Relaxed structures from a DFT study of these cases:
- interstitial Ni in Al3Ni (Pnma)
- Al vacancy in Al3Ni (Pnma)
- interstitial Al in Al3Ni (Pnma)
- Ni on Al's site in Al3Ni (Pnma)
- Al on Ni's site in Al3Ni (Pnma)
- Ni vacancy in Al3Ni (Pnma)

They can include metastable forms and reference structures, such as a clean host or a free molecule. Learned potentials proposed many of the starting structures, and made any amorphous part.

A periodic cell (Al145Ni48), relaxed in r2SCAN:
193
Lattice="0 -14.6165 0 -13.161 -7.3082 0 0 -7.3082 -14.3095" pbc="T T T"
Ni -10.789 -27.464 -14.125
Ni -4.146 -20.117 -14.059
Ni -10.73 -20.101 -14.036
Ni -4.167 -12.789 -14.038
Al -6.653 -23.75 -13.902
Al -6.589 -16.465 -13.892
Al -0.077 -16.471 -13.889
Al -0.117 -9.206 -13.856
Al -2.1 -21.473 -13.782
Al -8.738 -18.728 -13.654
Al -2.188 -14.186 -13.659
Al -8.778 -26.021 -13.633
Al -8.756 -21.521 -13.65
Al -2.337 -18.609 -13.572
Al -8.701 -14.215 -13.593
Al -2.205 -11.384 -13.648
Al -12.032 -21.514 -12.559
Al -5.45 -21.526 -12.577
Al -5.434 -18.691 -12.575
Al -5.458 -14.214 -12.563
Al -5.458 -11.381 -12.553
Al -12.023 -18.688 -12.544
Al -12 -14.217 -12.536
Al -11.875 -25.989 -12.399
Al -9.924 -23.756 -12.295
Al -9.921 -16.45 -12.286
Al -3.351 -16.381 -12.297
Al -3.353 -9.095 -12.333
Ni -7.42 -20.108 -12.186
Ni -0.837 -20.044 -12.211
Ni -7.427 -12.791 -12.169
Ni -0.853 -12.785 -12.192
Ni -5.725 -9.14 -11.655
Ni -12.295 -23.733 -11.621
Ni -5.713 -16.454 -11.633
Ni -12.303 -16.449 -11.63
Al -3.211 -20.165 -11.52
Al -9.795 -20.097 -11.509
Al -9.755 -12.82 -11.451
Al -3.233 -12.802 -11.51
Al -7.689 -22.338 -11.275
Al -7.686 -17.866 -11.282
Al -1.109 -17.834 -11.277
Al -1.119 -15.018 -11.277
Al -7.695 -10.55 -11.272
Al -1.13 -10.543 -11.287
Al -1.126 -7.696 -11.31
Al -7.674 -15.041 -11.244
Al -10.981 -22.323 -10.172
Al -10.987 -17.859 -10.165
Al -4.391 -17.871 -10.192
Al -10.991 -15.041 -10.15
Al -4.425 -15.027 -10.16
Al -4.406 -10.547 -10.191
Al -4.418 -7.72 -10.178
Al -10.974 -25.126 -10.096
Al -13.1 -20.085 -9.943
Al -6.505 -20.099 -9.94
Al -13.104 -12.781 -9.943
Al -6.516 -12.792 -9.926
Ni -9.001 -23.749 -9.802
Ni -9.008 -16.451 -9.799
Ni -2.436 -16.431 -9.8
Ni -2.436 -9.127 -9.818
Ni -10.719 -20.093 -9.267
Ni -4.134 -20.097 -9.27
Ni -10.728 -12.788 -9.252
Ni -4.148 -12.784 -9.267
Al -6.63 -16.463 -9.128
Al -0.067 -16.43 -9.136
Al -6.632 -9.131 -9.135
Al -0.069 -9.127 -9.145
Al -8.736 -21.51 -8.897
Al -8.733 -18.686 -8.902
Al -2.162 -18.673 -8.896
Al -8.741 -14.211 -8.885
Al -2.173 -14.196 -8.902
Al -8.727 -11.383 -8.892
Al -2.173 -11.364 -8.904
Al -2.159 -6.894 -8.9
Al -12.041 -21.503 -7.81
Al -5.453 -21.508 -7.797
Al -12.042 -18.676 -7.799
Al -5.448 -18.686 -7.799
Al -12.048 -14.203 -7.79
Al -5.459 -14.206 -7.791
Al -12.055 -11.382 -7.783
Al -5.452 -11.369 -7.803
Al -9.916 -23.773 -7.564
Al -9.932 -16.448 -7.553
Al -3.354 -16.437 -7.559
Al -3.352 -9.122 -7.565
Ni -7.43 -20.098 -7.42
Ni -7.431 -12.795 -7.415
Ni -0.861 -12.782 -7.448
Ni -0.859 -5.475 -7.419
Ni -12.305 -23.751 -6.899
Ni -12.314 -16.441 -6.893
Ni -5.719 -16.448 -6.881
Ni -5.72 -9.131 -6.89
Al -9.809 -20.079 -6.77
Al -3.241 -12.783 -6.77
Al -3.227 -5.48 -6.753
Al -9.809 -12.797 -6.749
Al -7.694 -17.856 -6.523
Al -1.137 -17.849 -6.513
Al -7.701 -15.034 -6.51
Al -1.115 -15.03 -6.533
Al -7.681 -10.557 -6.521
Al -1.134 -10.541 -6.521
Al -7.702 -7.716 -6.517
Al -1.129 -7.715 -6.508
Al -10.958 -22.332 -5.481
Al -11.002 -17.85 -5.412
Al -4.404 -17.862 -5.416
Al -11.005 -15.031 -5.413
Al -4.412 -15.028 -5.412
Al -10.995 -10.568 -5.422
Al -4.408 -10.547 -5.422
Al -4.412 -7.714 -5.416
Al -6.523 -20.116 -5.176
Al -13.076 -20.044 -5.24
Al -13.092 -12.792 -5.174
Al -6.509 -12.812 -5.18
Ni -9.021 -16.446 -5.051
Ni -9.008 -9.151 -5.082
Ni -2.417 -16.424 -5
Ni -2.438 -9.13 -5.036
Ni -10.722 -20.082 -4.525
Ni -10.725 -12.8 -4.499
Ni -4.143 -12.781 -4.502
Ni -4.146 -5.481 -4.502
Al -0.009 -16.462 -4.4
Al -6.646 -16.444 -4.376
Al -6.644 -9.127 -4.385
Al -0.063 -9.146 -4.369
Al -8.729 -18.681 -4.159
Al -2.147 -14.111 -4.233
Al -8.719 -11.407 -4.161
Al -8.777 -21.541 -4.104
Al -8.754 -14.218 -4.123
Al -2.148 -11.384 -4.136
Al -2.161 -6.891 -4.123
Al -2.148 -4.083 -4.143
Al -12.047 -21.542 -3.202
Al -5.486 -11.375 -3.053
Al -12.088 -18.692 -3.024
Al -5.5 -18.697 -3.038
Al -12.043 -14.21 -3.028
Al -5.48 -14.218 -3.031
Al -12.041 -11.36 -3.02
Al -5.475 -6.896 -3.036
Al -3.526 -16.588 -2.869
Al -9.962 -9.295 -2.914
Al -9.954 -16.445 -2.813
Al -3.414 -9.081 -2.821
Ni -7.444 -12.805 -2.651
Ni -7.445 -5.494 -2.664
Ni -0.849 -5.476 -2.645
Ni -0.843 -12.845 -2.472
Al -9.817 -20.012 -2.053
Ni -12.329 -16.451 -2.108
Ni -5.784 -16.458 -2.103
Al -1.438 -15.265 -2.054
Ni -12.321 -9.054 -2.059
Ni -5.753 -9.136 -2.131
Al -9.822 -12.765 -1.988
Al -3.269 -12.799 -2.016
Al -3.249 -5.467 -1.992
Al -1.285 -10.437 -1.848
Al -7.743 -17.881 -1.723
Al -7.737 -15.036 -1.736
Al -7.707 -10.578 -1.735
Al -7.719 -7.73 -1.718
Al -1.129 -7.694 -1.715
Al -1.133 -3.289 -1.713
Al -10.531 -7.764 -0.892
Al -12.798 -21.52 -0.729
Al -10.917 -17.826 -0.657
Al -4.406 -15.049 -0.668
Al -4.439 -10.557 -0.689
Al -11.003 -15.026 -0.647
Al -10.981 -10.531 -0.618
Al -4.444 -7.703 -0.649
Al -4.464 -3.258 -0.628
Al -13.103 -12.784 -0.379
Al -6.517 -12.819 -0.404
Al -6.537 -5.486 -0.402
Ni -2.484 -9.091 -0.258
Ni -2.484 -1.869 -0.268
Al -13.152 -19.212 -0.211
Ni -9.02 -16.446 -0.237
Ni -8.921 -9.199 -0.176

A periodic cell (Al145Ni48), relaxed in r2SCAN:
193
Lattice="0 -14.6165 0 -13.161 -7.3082 0 0 -7.3082 -14.3095" pbc="T T T"
Ni -10.694 -27.477 -14.045
Al -11.581 -23.752 -13.953
Ni -4.167 -20.109 -14.046
Ni -10.694 -20.027 -14.045
Ni -4.167 -12.778 -14.046
Al -6.678 -23.752 -13.9
Al -6.667 -16.444 -13.882
Al -0.09 -9.135 -13.899
Al -2.184 -21.527 -13.66
Al -8.725 -18.659 -13.654
Al -2.237 -18.72 -13.678
Al -8.725 -14.228 -13.654
Al -2.237 -14.167 -13.678
Al -2.184 -11.36 -13.66
Al -8.737 -25.993 -13.58
Al -8.737 -21.511 -13.58
Al -0.797 -16.444 -13.383
Al -12.003 -26.042 -12.595
Al -12.003 -21.462 -12.595
Al -5.455 -21.512 -12.569
Al -12.037 -18.659 -12.562
Al -5.461 -18.681 -12.562
Al -12.037 -14.228 -12.562
Al -5.461 -14.206 -12.562
Al -5.455 -11.375 -12.569
Al -9.93 -16.444 -12.319
Al -3.375 -16.444 -12.312
Al -3.347 -9.135 -12.32
Ni -7.423 -20.083 -12.165
Ni -0.851 -20.104 -12.208
Ni -7.423 -12.805 -12.165
Ni -0.851 -12.783 -12.208
Al -9.744 -23.752 -12.127
Ni -12.295 -23.752 -11.693
Ni -5.715 -9.135 -11.661
Ni -12.315 -16.444 -11.649
Ni -5.724 -16.444 -11.638
Al -9.811 -20.073 -11.51
Al -3.229 -20.117 -11.511
Al -9.811 -12.814 -11.51
Al -3.229 -12.77 -11.511
Al -7.7 -17.853 -11.266
Al -7.7 -15.034 -11.266
Al -1.131 -10.551 -11.275
Al -1.131 -7.72 -11.275
Al -7.633 -22.307 -11.217
Al -1.148 -17.925 -11.193
Al -1.148 -14.962 -11.193
Al -7.633 -10.58 -11.217
Al -11.023 -25.186 -10.166
Al -11.023 -22.317 -10.166
Al -10.997 -17.852 -10.175
Al -4.412 -17.861 -10.173
Al -10.997 -15.035 -10.175
Al -4.412 -15.027 -10.173
Al -4.417 -10.552 -10.181
Al -4.417 -7.718 -10.181
Al -13.106 -20.077 -9.939
Al -6.516 -20.077 -9.916
Al -13.106 -12.81 -9.939
Al -6.516 -12.81 -9.916
Ni -9.012 -23.752 -9.789
Ni -9.016 -16.444 -9.802
Ni -2.446 -16.444 -9.764
Ni -2.443 -9.135 -9.801
Ni -10.727 -20.09 -9.262
Ni -4.146 -20.099 -9.267
Ni -10.727 -12.797 -9.262
Ni -4.146 -12.788 -9.267
Al -6.64 -16.444 -9.124
Al -0.076 -16.444 -9.11
Al -6.626 -9.135 -9.107
Al -0.069 -9.135 -9.141
Al -8.757 -21.502 -8.893
Al -8.746 -18.681 -8.894
Al -2.199 -18.685 -8.853
Al -8.746 -14.206 -8.894
Al -2.199 -14.202 -8.853
Al -8.757 -11.385 -8.893
Al -2.173 -11.369 -8.889
Al -2.173 -6.901 -8.889
Al -12.047 -21.511 -7.795
Al -5.438 -21.513 -7.79
Al -12.042 -18.682 -7.799
Al -5.441 -18.682 -7.784
Al -12.042 -14.205 -7.799
Al -5.441 -14.205 -7.784
Al -12.047 -11.376 -7.795
Al -5.438 -11.374 -7.79
Al -9.938 -23.752 -7.553
Al -9.924 -16.444 -7.562
Al -3.343 -9.135 -7.551
Al -3.356 -16.444 -7.529
Ni -7.425 -20.099 -7.423
Ni -7.425 -12.788 -7.423
Ni -0.858 -12.789 -7.429
Ni -0.858 -5.482 -7.429
Ni -12.315 -23.752 -6.887
Ni -12.305 -16.444 -6.901
Ni -5.72 -16.444 -6.881
Ni -5.71 -9.135 -6.874
Al -9.807 -20.103 -6.767
Al -9.807 -12.784 -6.767
Al -3.223 -12.775 -6.732
Al -3.223 -5.495 -6.732
Al -7.692 -17.865 -6.518
Al -1.132 -17.854 -6.505
Al -7.692 -15.022 -6.518
Al -1.132 -15.033 -6.505
Al -1.117 -10.552 -6.504
Al -7.689 -10.541 -6.545
Al -7.689 -7.729 -6.545
Al -1.117 -7.719 -6.504
Al -10.997 -22.35 -5.419
Al -10.984 -17.869 -5.441
Al -4.415 -17.861 -5.4
Al -10.984 -15.018 -5.441
Al -4.415 -15.026 -5.4
Al -10.997 -10.537 -5.419
Al -4.381 -10.549 -5.407
Al -4.381 -7.722 -5.407
Al -13.104 -20.134 -5.202
Al -6.502 -20.086 -5.181
Al -13.104 -12.753 -5.202
Al -6.502 -12.801 -5.181
Ni -9.006 -16.444 -5.096
Ni -9.012 -9.135 -5.06
Ni -2.447 -16.444 -5.026
Ni -2.411 -9.135 -5.02
Ni -10.724 -20.13 -4.535
Ni -10.724 -12.757 -4.535
Ni -4.133 -12.789 -4.49
Ni -4.133 -5.481 -4.49
Al -6.65 -16.444 -4.369
Al -0.077 -16.444 -4.37
Al -6.631 -9.135 -4.403
Al -0.026 -9.135 -4.371
Al -8.7 -21.526 -4.199
Al -8.7 -11.361 -4.199
Al -8.762 -18.697 -4.12
Al -8.762 -14.19 -4.12
Al -2.164 -14.203 -4.116
Al -2.135 -11.361 -4.098
Al -2.135 -6.91 -4.098
Al -2.164 -4.068 -4.116
Al -12.092 -18.697 -3.138
Al -12.092 -14.19 -3.138
Al -5.466 -11.375 -3.055
Al -5.466 -6.896 -3.055
Al -12.078 -21.526 -3.045
Al -5.48 -18.676 -3.025
Al -5.48 -14.211 -3.025
Al -12.078 -11.361 -3.045
Al -9.894 -16.444 -2.921
Al -3.382 -16.444 -2.783
Al -9.943 -9.135 -2.802
Al -3.344 -9.135 -2.781
Ni -7.429 -12.775 -2.676
Ni -7.429 -5.495 -2.676
Ni -0.863 -12.775 -2.625
Ni -0.863 -5.496 -2.625
Ni -5.741 -9.135 -2.158
Al -9.786 -20.366 -2.069
Ni -12.175 -16.444 -2.104
Ni -5.78 -16.444 -2.097
Al -9.786 -12.521 -2.069
Ni -12.338 -9.135 -2.128
Al -3.247 -12.791 -1.989
Al -3.247 -5.48 -1.989
Al -7.76 -17.88 -1.714
Al -7.76 -15.007 -1.714
Al -1.145 -15.026 -1.736
Al -7.688 -10.544 -1.744
Al -1.035 -10.51 -1.667
Al -1.035 -7.76 -1.667
Al -7.688 -7.727 -1.744
Al -1.145 -3.244 -1.736
Al -10.67 -18.202 -1.039
Al -10.67 -14.685 -1.039
Al -4.51 -10.578 -0.659
Al -4.51 -7.693 -0.659
Al -4.434 -15.033 -0.646
Al -11.014 -10.511 -0.639
Al -11.014 -7.759 -0.639
Al -4.434 -3.237 -0.646
Al -13.099 -20.134 -0.388
Al -13.099 -12.754 -0.388
Al -6.545 -12.804 -0.403
Ni -2.605 -9.135 -0.377
Al -6.545 -5.466 -0.403
Ni -9.013 -9.135 -0.27
Ni -2.457 -1.827 -0.274
Ni -9.121 -16.444 -0.201

A periodic cell (Al145Ni48), relaxed in r2SCAN:
193
Lattice="0 -14.6165 0 -13.161 -7.3082 0 0 -7.3082 -14.3095" pbc="T T T"
Ni -10.737 -27.408 -14.045
Ni -10.724 -20.093 -14.037
Ni -4.156 -20.102 -14.025
Ni -4.145 -12.792 -14.032
Al -6.646 -23.766 -13.891
Al -6.659 -16.434 -13.902
Al -0.048 -16.427 -13.904
Al -0.071 -9.153 -13.884
Al -8.756 -26 -13.659
Al -2.182 -21.519 -13.652
Al -8.76 -18.678 -13.66
Al -2.176 -18.697 -13.668
Al -8.759 -14.196 -13.657
Al -2.171 -14.197 -13.69
Al -2.166 -11.372 -13.658
Al -8.75 -21.523 -13.649
Al -12.028 -26 -12.566
Al -12.016 -21.507 -12.568
Al -5.458 -21.52 -12.552
Al -12.047 -18.682 -12.561
Al -5.469 -18.693 -12.561
Al -12.037 -14.21 -12.556
Al -5.46 -14.204 -12.554
Al -5.457 -11.382 -12.553
Al -9.92 -23.756 -12.322
Al -3.361 -16.463 -12.345
Al -9.936 -16.428 -12.322
Al -3.354 -9.149 -12.31
Ni -7.439 -20.104 -12.197
Ni -0.853 -20.106 -12.193
Ni -7.435 -12.79 -12.187
Ni -0.856 -12.799 -12.186
Ni -12.287 -23.762 -11.664
Ni -5.733 -16.455 -11.669
Ni -12.313 -16.447 -11.643
Ni -5.724 -9.146 -11.641
Al -9.805 -20.093 -11.529
Al -3.23 -20.105 -11.522
Al -9.804 -12.795 -11.517
Al -3.232 -12.805 -11.545
Al -1.098 -15.087 -11.387
Al -7.691 -22.343 -11.265
Al -7.718 -17.859 -11.3
Al -1.11 -17.88 -11.302
Al -7.69 -15.017 -11.271
Al -7.71 -10.552 -11.278
Al -1.148 -10.567 -11.252
Al -1.13 -7.728 -11.281
Al -10.974 -25.17 -10.187
Al -10.981 -22.34 -10.192
Al -4.414 -17.871 -10.193
Al -10.974 -17.85 -10.198
Al -4.408 -15.071 -10.193
Al -10.984 -15.026 -10.174
Al -4.417 -10.576 -10.156
Al -4.416 -7.737 -10.168
Al -13.06 -20.055 -9.965
Al -6.525 -20.082 -9.956
Ni -2.422 -16.47 -9.858
Al -13.089 -12.801 -9.949
Al -6.512 -12.712 -9.918
Ni -9.009 -23.75 -9.801
Ni -9.007 -16.434 -9.823
Ni -2.442 -9.139 -9.806
Ni -10.711 -20.099 -9.289
Ni -4.145 -20.105 -9.282
Ni -4.154 -12.858 -9.323
Ni -10.709 -12.785 -9.27
Al -6.646 -16.5 -9.163
Al -0.051 -16.451 -9.173
Al -2.014 -14.211 -9.121
Al -6.636 -9.188 -9.112
Al -0.062 -9.137 -9.149
Al -8.743 -21.507 -8.909
Al -8.748 -18.672 -8.899
Al -2.162 -18.69 -8.922
Al -8.723 -14.192 -8.886
Al -8.743 -11.365 -8.877
Al -2.171 -6.908 -8.892
Al -2.243 -11.361 -8.771
Al -5.577 -14.275 -7.866
Al -12.038 -21.508 -7.828
Al -5.49 -21.497 -7.827
Al -11.978 -18.682 -7.825
Al -5.476 -18.698 -7.813
Al -12.023 -14.173 -7.805
Al -12.037 -11.369 -7.814
Al -9.935 -23.757 -7.558
Al -9.895 -16.421 -7.569
Al -3.365 -16.415 -7.61
Al -5.248 -11.421 -7.593
Al -3.351 -9.136 -7.517
Ni -7.453 -20.092 -7.425
Ni -7.4 -12.765 -7.408
Ni -0.846 -12.788 -7.417
Ni -0.852 -5.472 -7.439
Al -3.221 -13.425 -7.07
Ni -12.309 -23.754 -6.917
Ni -5.768 -16.486 -6.905
Ni -12.237 -16.395 -6.937
Ni -5.769 -9.066 -6.876
Al -3.231 -5.448 -6.775
Al -9.812 -20.1 -6.749
Al -9.784 -12.766 -6.742
Al -7.73 -17.872 -6.508
Al -1.133 -17.86 -6.526
Al -1.08 -15.061 -6.536
Al -7.735 -15.022 -6.477
Al -7.67 -10.528 -6.492
Al -0.861 -10.475 -6.458
Al -7.752 -7.695 -6.527
Al -1.099 -7.691 -6.511
Ni -2.981 -11.283 -6.359
Al -4.42 -7.595 -5.456
Al -11.013 -22.325 -5.432
Al -10.995 -17.852 -5.428
Al -4.413 -17.883 -5.447
Al -4.476 -15.166 -5.399
Al -10.99 -15.008 -5.425
Al -11.02 -10.544 -5.427
Al -13.06 -20.139 -5.191
Al -6.534 -20.104 -5.159
Al -13.111 -12.78 -5.171
Al -6.728 -12.793 -5.103
Al -4.596 -10.185 -5.136
Ni -2.44 -16.455 -5.046
Ni -9.026 -16.446 -5.021
Ni -9.053 -9.122 -5.048
Ni -2.429 -9.075 -5.029
Al -4.106 -12.689 -4.745
Ni -10.724 -20.09 -4.492
Ni -10.745 -12.776 -4.507
Ni -4.142 -5.454 -4.49
Al -6.668 -16.481 -4.352
Al -0.058 -16.46 -4.367
Al -0.041 -9.051 -4.325
Al -6.778 -8.988 -4.297
Al -8.775 -21.496 -4.117
Al -8.755 -18.68 -4.114
Al -2.042 -14.302 -4.09
Al -8.815 -14.228 -4.073
Al -8.812 -11.337 -4.096
Al -1.951 -11.248 -4.117
Al -2.169 -6.871 -4.116
Al -2.164 -4.053 -4.117
Al -12.068 -18.666 -3.06
Al -12.053 -21.516 -3.032
Al -5.456 -18.672 -3.026
Al -12.022 -14.19 -3.017
Al -5.484 -14.23 -3.018
Al -12.041 -11.36 -3.028
Al -5.445 -6.866 -3.003
Al -5.524 -11.373 -2.946
Al -9.93 -16.463 -2.767
Al -3.346 -16.437 -2.776
Al -9.944 -9.116 -2.776
Ni -7.448 -12.793 -2.656
Al -3.32 -9.126 -2.744
Ni -7.437 -20.088 -2.642
Ni -0.873 -12.79 -2.64
Ni -0.849 -5.472 -2.644
Ni -5.733 -16.451 -2.101
Ni -12.293 -16.432 -2.094
Ni -12.308 -9.136 -2.105
Ni -5.74 -9.118 -2.108
Al -9.823 -20.088 -1.982
Al -9.814 -12.771 -1.962
Al -3.235 -12.774 -1.967
Al -3.223 -5.465 -1.971
Al -7.706 -17.866 -1.725
Al -7.714 -15.036 -1.717
Al -1.103 -15.034 -1.687
Al -7.74 -10.539 -1.722
Al -1.082 -10.549 -1.684
Al -7.719 -7.699 -1.728
Al -1.108 -7.709 -1.735
Al -1.125 -3.239 -1.73
Al -11.002 -17.867 -0.641
Al -10.979 -15.023 -0.64
Al -4.421 -15.025 -0.637
Al -11.002 -10.546 -0.635
Al -4.429 -10.543 -0.615
Al -11.011 -7.716 -0.636
Al -4.425 -7.716 -0.632
Al -4.419 -3.245 -0.631
Al -13.114 -20.109 -0.383
Al -13.097 -12.783 -0.396
Al -6.541 -12.797 -0.382
Al -6.52 -5.48 -0.39
Ni -9.017 -16.453 -0.255
Ni -9.029 -9.123 -0.259
Ni -2.441 -9.141 -0.28
Ni -2.449 -1.826 -0.257

A periodic cell (Al144Ni49), relaxed in r2SCAN:
193
Lattice="0 -14.6165 0 -13.161 -7.3082 0 0 -7.3082 -14.3095" pbc="T T T"
Ni -10.715 -27.409 -14.069
Ni -10.727 -20.11 -14.036
Ni -4.122 -20.113 -14.049
Ni -4.156 -12.787 -14.038
Al -6.642 -23.747 -13.911
Al -6.606 -16.458 -13.899
Al -0.08 -16.516 -13.896
Al -0.062 -9.163 -13.924
Al -1.988 -21.461 -13.835
Al -8.747 -21.518 -13.658
Al -8.736 -18.715 -13.661
Al -2.179 -14.19 -13.659
Al -2.185 -11.379 -13.655
Al -8.745 -25.998 -13.648
Al -2.264 -18.615 -13.602
Al -8.695 -14.207 -13.639
Al -12.092 -14.221 -12.681
Al -12.039 -21.512 -12.558
Al -5.457 -21.518 -12.579
Al -12.032 -18.676 -12.567
Al -5.437 -18.693 -12.572
Al -5.458 -14.21 -12.564
Al -5.458 -11.378 -12.559
Al -11.939 -25.986 -12.442
Al -9.925 -23.749 -12.306
Al -9.933 -16.446 -12.314
Al -3.351 -16.393 -12.305
Al -3.342 -9.081 -12.35
Ni -7.425 -20.103 -12.19
Ni -0.857 -20.041 -12.175
Ni -7.429 -12.789 -12.175
Ni -0.852 -12.782 -12.189
Ni -5.72 -9.137 -11.662
Ni -12.299 -23.734 -11.637
Ni -5.715 -16.452 -11.641
Ni -12.307 -16.449 -11.641
Al -3.218 -20.168 -11.547
Al -9.802 -20.097 -11.515
Al -9.8 -12.816 -11.516
Al -3.231 -12.797 -11.515
Al -7.692 -22.336 -11.276
Al -7.695 -17.861 -11.285
Al -1.116 -17.827 -11.27
Al -7.687 -15.036 -11.265
Al -1.121 -15.016 -11.272
Al -7.697 -10.549 -11.274
Al -1.125 -10.536 -11.293
Al -1.118 -7.698 -11.296
Al -10.988 -22.328 -10.17
Al -10.995 -17.858 -10.173
Al -4.396 -17.867 -10.19
Al -11.012 -15.015 -10.207
Al -4.422 -15.025 -10.165
Al -4.4 -10.545 -10.196
Al -4.416 -7.721 -10.182
Al -10.98 -25.136 -10.127
Al -13.097 -20.093 -9.936
Al -6.512 -20.096 -9.942
Al -13.099 -12.774 -9.939
Al -6.517 -12.792 -9.932
Ni -9.006 -23.748 -9.8
Ni -9.02 -16.442 -9.813
Ni -2.438 -16.43 -9.797
Ni -2.432 -9.128 -9.816
Ni -10.723 -20.097 -9.266
Ni -4.139 -20.097 -9.276
Ni -10.728 -12.786 -9.274
Ni -4.145 -12.782 -9.268
Al -6.64 -16.455 -9.138
Al -0.065 -16.428 -9.124
Al -6.634 -9.133 -9.139
Al -0.06 -9.132 -9.146
Al -8.741 -21.508 -8.894
Al -8.745 -18.682 -8.899
Al -2.163 -18.68 -8.904
Al -8.757 -14.207 -8.9
Al -2.169 -14.194 -8.894
Al -8.739 -11.378 -8.895
Al -2.163 -11.368 -8.9
Al -2.161 -6.893 -8.902
Al -12.034 -21.505 -7.784
Al -5.456 -21.508 -7.801
Al -12.038 -18.682 -7.793
Al -5.457 -18.686 -7.803
Al -12.041 -14.206 -7.804
Al -5.464 -14.202 -7.795
Al -12.042 -11.378 -7.786
Al -5.456 -11.368 -7.805
Al -9.937 -16.445 -7.56
Al -3.357 -16.44 -7.557
Al -3.349 -9.132 -7.564
Al -9.925 -23.747 -7.548
Ni -7.438 -20.097 -7.419
Ni -7.437 -12.792 -7.425
Ni -0.856 -12.785 -7.418
Ni -0.856 -5.479 -7.42
Ni -12.305 -23.749 -6.877
Ni -12.31 -16.444 -6.891
Ni -5.729 -16.447 -6.889
Ni -5.721 -9.132 -6.893
Al -9.812 -12.795 -6.758
Al -3.239 -12.782 -6.765
Al -3.228 -5.481 -6.758
Al -9.813 -20.094 -6.742
Al -7.704 -17.858 -6.517
Al -1.13 -17.856 -6.517
Al -7.71 -15.033 -6.517
Al -1.125 -15.033 -6.525
Al -7.694 -10.553 -6.517
Al -1.121 -10.552 -6.508
Al -7.699 -7.718 -6.514
Al -1.125 -7.722 -6.514
Al -10.995 -22.338 -5.398
Al -11.002 -17.863 -5.408
Al -4.419 -17.866 -5.418
Al -10.999 -15.031 -5.417
Al -4.43 -15.03 -5.417
Al -10.986 -10.561 -5.419
Al -4.414 -10.546 -5.42
Al -4.409 -7.72 -5.419
Al -13.092 -20.103 -5.164
Al -6.522 -20.106 -5.173
Al -13.095 -12.794 -5.176
Al -6.525 -12.804 -5.179
Ni -9.01 -9.142 -5.058
Ni -9.022 -16.447 -5.046
Ni -2.441 -16.44 -5.035
Ni -2.433 -9.139 -5.035
Ni -10.734 -20.101 -4.478
Ni -10.725 -12.796 -4.506
Ni -4.161 -12.783 -4.512
Ni -4.146 -5.487 -4.508
Al -0.049 -16.459 -4.39
Al -6.649 -16.446 -4.37
Al -6.641 -9.13 -4.378
Al -0.057 -9.139 -4.369
Al -2.19 -14.152 -4.202
Al -8.757 -21.526 -4.116
Al -8.745 -18.683 -4.137
Al -8.752 -14.213 -4.129
Al -8.736 -11.39 -4.139
Al -2.166 -11.388 -4.132
Al -2.166 -6.902 -4.125
Al -2.163 -4.087 -4.148
Al -12.038 -21.521 -2.992
Al -12.065 -18.678 -3.016
Al -5.475 -18.69 -3.036
Al -12.038 -14.215 -3.032
Al -5.472 -14.212 -3.028
Al -12.04 -11.39 -3.028
Al -5.474 -11.375 -3.044
Al -5.465 -6.899 -3.037
Al -3.457 -16.54 -2.844
Al -9.945 -16.443 -2.8
Al -9.938 -9.203 -2.847
Al -3.391 -9.103 -2.807
Ni -7.441 -12.8 -2.652
Ni -7.43 -5.487 -2.665
Ni -0.855 -5.496 -2.656
Ni -0.87 -12.809 -2.58
Ni -12.318 -16.446 -2.11
Ni -5.752 -16.447 -2.106
Ni -12.309 -9.166 -2.128
Ni -5.738 -9.136 -2.127
Al -9.787 -20.061 -2.002
Al -1.323 -15.218 -2.002
Al -9.812 -12.796 -1.985
Al -3.262 -12.791 -2.01
Al -3.24 -5.472 -1.991
Al -1.234 -10.476 -1.808
Al -7.718 -17.868 -1.733
Al -7.722 -15.034 -1.742
Al -7.701 -10.569 -1.74
Al -7.714 -7.727 -1.734
Al -1.123 -7.712 -1.719
Al -1.137 -3.3 -1.737
Ni -12.859 -21.666 -0.686
Al -4.374 -15.037 -0.654
Al -4.427 -10.556 -0.67
Al -10.728 -7.782 -0.731
Al -10.94 -17.833 -0.641
Al -11.003 -15.035 -0.638
Al -10.969 -10.569 -0.647
Al -4.434 -7.707 -0.646
Al -4.447 -3.255 -0.633
Al -13.101 -12.797 -0.391
Al -6.501 -12.809 -0.408
Al -6.519 -5.481 -0.41
Al -13.116 -19.498 -0.291
Ni -2.471 -9.098 -0.259
Ni -2.465 -1.871 -0.283
Ni -9.014 -16.442 -0.249
Ni -8.949 -9.183 -0.219
